Relaxed crystal structures

TiCu4Al (F-43m), relaxed in r2SCAN:
{"group": "F-43m", "cell": {"a": 6.779}, "sites": [["Ti", "4a", 0, 0, 0], ["Cu", "16e", 0.625, 0.625, 0.625], ["Al", "4c", 0.25, 0.25, 0.25]]}

TiCu4Zn (F-43m), relaxed in r2SCAN:
{"group": "F-43m", "cell": {"a": 6.747}, "sites": [["Ti", "4a", 0, 0, 0], ["Cu", "16e", 0.6249, 0.6249, 0.6249], ["Zn", "4c", 0.25, 0.25, 0.25]]}

ScCu4Si (F-43m), relaxed in r2SCAN:
{"group": "F-43m", "cell": {"a": 6.851}, "sites": [["Sc", "4a", 0, 0, 0], ["Cu", "16e", 0.6249, 0.6249, 0.6249], ["Si", "4c", 0.25, 0.25, 0.25]]}

MgCu4Si (F-43m), relaxed in r2SCAN:
{"group": "F-43m", "cell": {"a": 6.793}, "sites": [["Mg", "4a", 0, 0, 0], ["Cu", "16e", 0.625, 0.625, 0.625], ["Si", "4c", 0.25, 0.25, 0.25]]}

VCu4Al (F-43m), relaxed in r2SCAN:
{"group": "F-43m", "cell": {"a": 6.759}, "sites": [["V", "4a", 0, 0, 0], ["Cu", "16e", 0.625, 0.625, 0.625], ["Al", "4c", 0.25, 0.25, 0.25]]}

ScTiCu4 (F-43m), relaxed in r2SCAN:
{"group": "F-43m", "cell": {"a": 6.987}, "sites": [["Sc", "4a", 0, 0, 0], ["Cu", "16e", 0.6245, 0.6245, 0.6245], ["Ti", "4c", 0.25, 0.25, 0.25]]}
